Relaxed structures: P4/nmm PrOBr(001) on F-43m GaAs(100)

2 cells of PrOBr(001) on 2 of GaAs(100), with [1-10] along [001]; the film is strained by −2.6% and −2.6% in the plane and +4.4% along its normal. The learned potential PET-MAD placed the film on the substrate, for up to three pairs of terminations. DFT then relaxed up to 6 Å on each side of the interface, with the rest of the substrate held and the rest of the film rigid, and the same atoms of each slab alone.

The interface (16 As, 12 Br, 16 Ga, 12 O and 12 Pr atoms), relaxed in r2SCAN+rVV10:
68
Lattice="3.9949 3.9949 0 -3.9949 3.9949 0 0 0 57.6" pbc="T T F"
Ga -3.994 3.994 6.909
As -0.006 2.286 7.004
As -0.003 5.702 7.003
Ga 1.994 1.995 8.511
Ga 1.993 5.991 8.51
As -2 3.992 9.959
As 1.999 3.991 9.957
Ga 0 0 11.366
Ga 0 3.995 11.366
As 0 1.998 12.778
As 0 5.992 12.778
Ga -1.998 1.998 14.191
Ga 1.998 1.998 14.191
As -1.998 3.995 15.603
As 1.997 3.995 15.603
Ga 0 0 17.016
Ga 0 3.995 17.016
As 0 1.998 18.428
As 0 5.992 18.428
Ga -1.998 1.998 19.841
Ga 1.998 1.998 19.841
As -1.998 3.995 21.253
As 1.997 3.995 21.253
Ga 0 0.001 22.668
Ga 0 3.996 22.656
As 0 2.008 24.066
As 0 5.985 24.067
Ga -1.997 2 25.495
Ga 1.997 2 25.495
As -2.287 3.997 26.982
As 2.285 3.997 26.982
Ga -0.001 3.998 27.234
Br -0.001 2.033 29.551
Br -0.001 5.963 29.551
Pr -1.996 3.999 31.111
Pr 1.994 3.999 31.111
O -0.001 0.004 32.333
O -1.998 2.001 32.343
O 1.997 2.001 32.343
O -0.001 3.999 32.35
Pr -0.001 2 33.58
Pr -0.001 5.998 33.581
Br -1.998 3.999 35.132
Br 1.997 3.999 35.132
Br -0.001 2.002 37.271
Br -0.001 5.997 37.271
Pr -1.999 3.999 38.816
Pr 1.996 3.999 38.816
O -0.001 0.005 40.048
O -1.999 2.001 40.049
O 1.997 2.001 40.049
O -0.001 4 40.048
Pr -0.001 2.002 41.281
Pr -0.001 5.997 41.281
Br -1.998 3.999 42.825
Br 1.997 3.999 42.825
Br -0.001 2.002 44.964
Br -0.001 5.997 44.964
Pr -2 4 46.527
Pr 1.995 4 46.527
O 0.004 0.008 47.788
O -1.996 2.004 47.791
O 1.999 2.004 47.791
O 0.004 4.003 47.788
Pr -0.003 2.004 49.049
Pr -0.003 5.999 49.049
Br -2.001 4.004 50.692
Br 1.994 4.004 50.692

The strained slab of P4/nmm PrOBr(001) alone (12 Br, 12 O and 12 Pr atoms), relaxed in r2SCAN+rVV10:
36
Lattice="3.9949 3.9949 0 -3.9949 3.9949 0 0 0 34.56" pbc="T T F"
Br -0.002 2.002 6.707
Br -0.002 5.997 6.707
Pr -1.999 3.999 8.341
Pr 1.996 4 8.341
O -0.002 0.005 9.573
O -1.999 2.002 9.573
O 1.996 2.002 9.573
O -0.002 4 9.573
Pr -0.002 2.002 10.808
Pr -0.002 5.997 10.808
Br -1.999 3.999 12.365
Br 1.996 3.999 12.365
Br -0.002 2.002 14.504
Br -0.002 5.997 14.504
Pr -2 3.999 16.049
Pr 1.995 3.999 16.049
O -0.002 0.005 17.281
O -1.999 2.001 17.282
O 1.996 2.001 17.282
O -0.002 4 17.281
Pr -0.002 2.002 18.514
Pr -0.002 5.997 18.514
Br -1.999 3.999 20.059
Br 1.996 3.999 20.059
Br -0.002 2.002 22.198
Br -0.002 5.997 22.198
Pr -2.001 4 23.76
Pr 1.994 4 23.76
O 0.003 0.008 25.021
O -1.997 2.005 25.024
O 1.998 2.005 25.024
O 0.003 4.003 25.021
Pr -0.003 2.004 26.282
Pr -0.003 5.999 26.282
Br -2.002 4.004 27.925
Br 1.993 4.004 27.925

The interface (16 As, 12 Br, 16 Ga, 12 O and 12 Pr atoms), relaxed in r2SCAN+rVV10:
68
Lattice="3.9949 3.9949 0 -3.9949 3.9949 0 0 0 60.48" pbc="T T F"
As 0.002 5.972 6.738
Ga -1.498 5.989 8.524
Ga 1.494 5.989 8.53
As -1.999 3.994 9.85
As 1.998 3.991 9.851
Ga 0 0.022 11.283
Ga -0.001 3.974 11.282
As 0 1.998 12.698
As 0 5.992 12.698
Ga -1.998 1.998 14.11
Ga 1.998 1.998 14.11
As -1.998 3.995 15.523
As 1.997 3.995 15.523
Ga 0 0 16.935
Ga 0 3.995 16.935
As 0 1.998 18.348
As 0 5.992 18.348
Ga -1.998 1.998 19.76
Ga 1.998 1.998 19.76
As -1.998 3.995 21.173
As 1.997 3.995 21.173
Ga 0 0 22.585
Ga 0 3.995 22.585
As -0.028 1.998 24.008
As 0.027 5.992 23.987
Ga -1.982 5.992 25.35
Ga 1.974 5.991 25.474
As 2.062 3.928 26.843
As -1.932 4.06 26.843
Ga 0.072 0.482 28.188
Ga 0.072 3.51 28.189
As -0.641 1.996 29.814
Br -2.038 4.004 32.488
Br 1.958 3.978 32.488
Pr -0.036 1.993 34.103
Pr -0.036 5.988 34.117
O 1.961 1.993 35.344
O -0.035 3.99 35.343
O 3.96 3.992 35.343
O 1.963 5.988 35.342
Pr -2.032 3.991 36.578
Pr 1.963 3.991 36.578
Br -0.034 1.993 38.135
Br -0.034 5.988 38.135
Br -2.032 3.991 40.274
Br 1.963 3.991 40.274
Pr -0.035 1.993 41.819
Pr -0.035 5.988 41.819
O 1.963 1.994 43.051
O -0.035 3.99 43.052
O 3.96 3.99 43.052
O 1.963 5.989 43.051
Pr -2.032 3.991 44.284
Pr 1.963 3.991 44.284
Br -0.034 1.993 45.829
Br -0.034 5.988 45.829
Br -2.032 3.991 47.968
Br 1.963 3.991 47.968
Pr -0.036 1.994 49.53
Pr -0.036 5.989 49.53
O 1.968 1.997 50.792
O -0.032 3.994 50.794
O 3.963 3.994 50.794
O 1.968 5.992 50.792
Pr -2.034 3.993 52.052
Pr 1.961 3.993 52.052
Br -0.037 1.998 53.696
Br -0.037 5.993 53.696
